Relaxed structures: P212121 KAs(001) on Pm-3m TlCl(110)

3 cells of KAs(001) on 6 of TlCl(110), with [010] along [1-11]; the film is strained by −0.9% and −3.2% in the plane and +1.9% along its normal. The learned potential PET-MAD placed the film on the substrate, for up to three pairs of terminations. DFT then relaxed up to 6 Å on each side of the interface, with the rest of the substrate held and the rest of the film rigid, and the same atoms of each slab alone.

The interface (48 As, 42 Cl, 48 K and 42 Tl atoms), relaxed in r2SCAN+rVV10:
180
Lattice="3.7962 5.3686 0 -15.1848 10.7372 0 0 0 56" pbc="T T F"
Tl -3.807 5.367 7.531
Tl -0.011 5.367 7.531
Tl 3.785 5.367 7.531
Tl -11.399 10.735 7.531
Tl -7.603 10.735 7.531
Tl -3.807 10.735 7.531
Cl -1.908 2.689 7.6
Cl 1.888 2.689 7.6
Cl -9.5 8.058 7.6
Cl -5.704 8.058 7.6
Cl -1.908 8.058 7.6
Cl -9.5 13.427 7.6
Tl -3.793 2.684 10.214
Tl 0.003 2.684 10.214
Cl -5.696 5.369 10.159
Cl -1.9 5.369 10.159
Cl 1.896 5.369 10.159
Tl -11.385 8.053 10.214
Tl -7.589 8.053 10.214
Tl -3.793 8.053 10.214
Cl -13.289 10.738 10.159
Cl -9.493 10.738 10.159
Cl -5.696 10.738 10.159
Tl -11.385 13.421 10.214
Tl 0 0 12.965
Cl -1.898 2.684 12.965
Cl 1.898 2.684 12.965
Tl -7.592 5.369 12.965
Tl -3.796 5.369 12.965
Tl 0 5.369 12.965
Cl -9.49 8.053 12.965
Cl -5.694 8.053 12.965
Cl -1.898 8.053 12.965
Tl -11.389 10.737 12.965
Tl -7.592 10.737 12.965
Cl -9.491 13.422 12.965
Tl -3.796 2.684 15.65
Tl 0 2.684 15.65
Cl -5.694 5.369 15.65
Cl -1.898 5.369 15.65
Cl 1.898 5.369 15.65
Tl -11.389 8.053 15.65
Tl -7.592 8.053 15.65
Tl -3.796 8.053 15.65
Cl -13.287 10.737 15.65
Cl -9.49 10.737 15.65
Cl -5.694 10.737 15.65
Tl -11.389 13.422 15.65
Tl 0 0 18.334
Cl -1.898 2.684 18.334
Cl 1.898 2.684 18.334
Tl -7.592 5.369 18.334
Tl -3.796 5.369 18.334
Tl 0 5.369 18.334
Cl -9.49 8.053 18.334
Cl -5.694 8.053 18.334
Cl -1.898 8.053 18.334
Tl -11.389 10.737 18.334
Tl -7.592 10.737 18.334
Cl -9.491 13.422 18.334
Tl -3.867 2.824 20.887
Cl 1.846 5.341 20.937
Tl -7.543 7.971 20.924
Tl -11.41 13.54 20.917
Cl -1.921 5.34 20.994
Tl -11.411 8.077 20.999
Cl -13.34 10.726 21.029
Cl -9.48 10.781 21.013
Cl -5.712 10.806 20.989
Tl -0.087 2.429 21.111
Cl -5.721 5.292 21.061
Tl -3.764 8.273 21.583
Tl -0.036 5.206 23.273
Tl -11.552 10.937 23.492
Cl -13.051 13.496 23.554
Cl -9.36 8.219 23.685
Tl -6.911 10.942 23.672
Cl -1.627 7.616 23.838
Cl -1.721 1.994 24.068
Cl -9.314 13.02 24.291
Tl -3.565 4.445 24.362
Tl -6.704 7.278 24.39
Cl -4.207 9.985 24.455
Tl -10.979 15.702 24.643
K 0.473 3.027 25.975
K -9.469 10.283 25.986
K -3.626 7.447 26.056
As -12.343 11.755 27.033
As -2.127 4.793 27.141
K 1.056 6.841 27.055
As -7.175 8.377 27.164
K -8.822 13.828 27.238
K -3.84 10.544 27.41
As -4.429 4.266 27.811
As -14.594 11.097 27.825
As -9.433 7.718 27.988
As -0.434 4.25 28.833
As -5.425 8.001 28.839
As -10.646 11.467 28.818
K -12.496 14.138 29.335
K -7.364 10.726 29.423
K -2.211 7.107 29.466
As -0.387 1.9 29.557
As -5.274 5.691 29.662
As -10.355 9.196 29.728
K -2.927 3.676 30.804
K -13.107 10.763 30.788
K -7.881 7.351 30.903
K 0.787 5.268 31.713
K -4.274 8.847 31.713
K -9.336 12.426 31.713
As -1.644 7.174 32.908
As -6.705 10.753 32.908
As -11.767 14.332 32.908
K -0.062 1.526 33.249
K -5.123 5.105 33.249
K -10.185 8.684 33.249
As -3.233 2.373 33.846
As -8.295 5.952 33.846
As -13.357 9.531 33.846
As 1.656 3.943 34.631
As -3.406 7.522 34.631
As -8.467 11.101 34.631
K -1.538 4.81 35.227
K -6.6 8.389 35.227
K -11.662 11.969 35.227
As 1.48 6.204 35.577
As -3.581 9.783 35.577
As -8.643 13.362 35.577
K -0.982 8.13 36.769
K -6.043 11.709 36.769
K -11.105 15.288 36.769
K 0.477 3.085 37.599
K -4.585 6.664 37.599
K -9.647 10.243 37.599
As -2.158 4.749 38.79
As -7.22 8.328 38.79
As -12.282 11.907 38.79
K 1.332 6.819 39.136
K -3.729 10.398 39.136
K -8.791 13.978 39.136
As -4.36 4.182 39.733
As -9.422 7.761 39.733
As -14.484 11.34 39.733
As -0.397 4.419 40.519
As -5.459 7.998 40.519
As -10.521 11.577 40.519
K -2.262 7.115 41.114
K -7.324 10.694 41.114
K -12.385 14.273 41.114
As -0.205 2.152 41.46
As -5.267 5.731 41.46
As -10.328 9.31 41.46
K -2.823 3.786 42.649
K -7.885 7.365 42.649
K -12.947 10.944 42.649
K 0.767 5.202 43.52
K -4.295 8.781 43.52
K -9.357 12.36 43.52
As -1.663 7.159 44.697
As -6.724 10.738 44.697
As -11.786 14.317 44.697
K -0.04 1.513 45.031
K -5.101 5.093 45.031
K -10.163 8.672 45.031
As -3.214 2.359 45.557
As -8.276 5.938 45.557
As -13.338 9.517 45.557
As 1.718 3.896 46.484
As -3.344 7.475 46.484
As -8.406 11.054 46.484
K -1.398 4.699 46.974
K -6.459 8.278 46.974
K -11.521 11.857 46.974
As 1.438 6.239 47.315
As -3.624 9.819 47.315
As -8.685 13.398 47.315
K -0.941 8.34 48.42
K -6.003 11.919 48.42
K -11.064 15.498 48.42

The strained slab of P212121 KAs(001) alone (48 As and 48 K atoms), relaxed in r2SCAN+rVV10:
96
Lattice="3.7962 5.3686 0 -15.1848 10.7372 0 0 0 35.84" pbc="T T F"
K 0.65 3.163 6.716
K -4.416 6.741 6.713
K -9.48 10.319 6.712
As -2.145 4.695 7.779
As -7.209 8.273 7.778
As -12.269 11.852 7.78
K 1.158 6.874 8.14
K -3.904 10.451 8.138
K -8.967 14.03 8.142
As -4.441 4.159 8.607
As -9.505 7.736 8.607
As -14.566 11.317 8.609
As -0.446 4.382 9.538
As -5.509 7.96 9.535
As -10.568 11.538 9.537
K -2.307 7.095 10.095
K -7.368 10.671 10.095
K -12.429 14.251 10.097
As -0.248 2.07 10.398
As -5.31 5.649 10.396
As -10.372 9.227 10.397
K -2.899 3.718 11.577
K -7.962 7.296 11.576
K -13.019 10.88 11.579
K 0.79 5.271 12.445
K -4.271 8.85 12.445
K -9.333 12.43 12.445
As -1.641 7.178 13.64
As -6.703 10.757 13.64
As -11.764 14.336 13.64
K -0.059 1.53 13.982
K -5.121 5.109 13.982
K -10.182 8.688 13.982
As -3.231 2.377 14.578
As -8.292 5.956 14.578
As -13.354 9.535 14.578
As 1.659 3.947 15.363
As -3.403 7.526 15.363
As -8.464 11.105 15.363
K -1.536 4.814 15.959
K -6.597 8.393 15.959
K -11.659 11.973 15.959
As 1.483 6.208 16.309
As -3.579 9.787 16.309
As -8.64 13.366 16.309
K -0.979 8.134 17.501
K -6.04 11.713 17.501
K -11.102 15.292 17.501
K 0.48 3.088 18.331
K -4.582 6.668 18.331
K -9.644 10.247 18.331
As -2.155 4.753 19.522
As -7.217 8.332 19.522
As -12.279 11.911 19.522
K 1.335 6.823 19.868
K -3.726 10.402 19.868
K -8.788 13.981 19.868
As -4.357 4.186 20.465
As -9.419 7.765 20.465
As -14.481 11.344 20.465
As -0.394 4.423 21.251
As -5.456 8.002 21.251
As -10.518 11.581 21.251
K -2.259 7.118 21.846
K -7.321 10.697 21.846
K -12.382 14.277 21.846
As -0.202 2.156 22.192
As -5.264 5.735 22.192
As -10.325 9.314 22.192
K -2.82 3.79 23.381
K -7.882 7.369 23.381
K -12.944 10.948 23.381
K 0.769 5.205 24.252
K -4.292 8.784 24.252
K -9.354 12.364 24.252
As -1.66 7.163 25.428
As -6.722 10.742 25.428
As -11.783 14.321 25.428
K -0.037 1.517 25.763
K -5.099 5.096 25.763
K -10.16 8.675 25.763
As -3.212 2.363 26.289
As -8.273 5.942 26.289
As -13.335 9.521 26.289
As 1.721 3.9 27.216
As -3.341 7.479 27.216
As -8.403 11.058 27.216
K -1.395 4.703 27.706
K -6.456 8.282 27.706
K -11.518 11.861 27.706
As 1.441 6.243 28.047
As -3.621 9.822 28.047
As -8.682 13.401 28.047
K -0.938 8.344 29.152
K -6 11.923 29.152
K -11.061 15.502 29.152
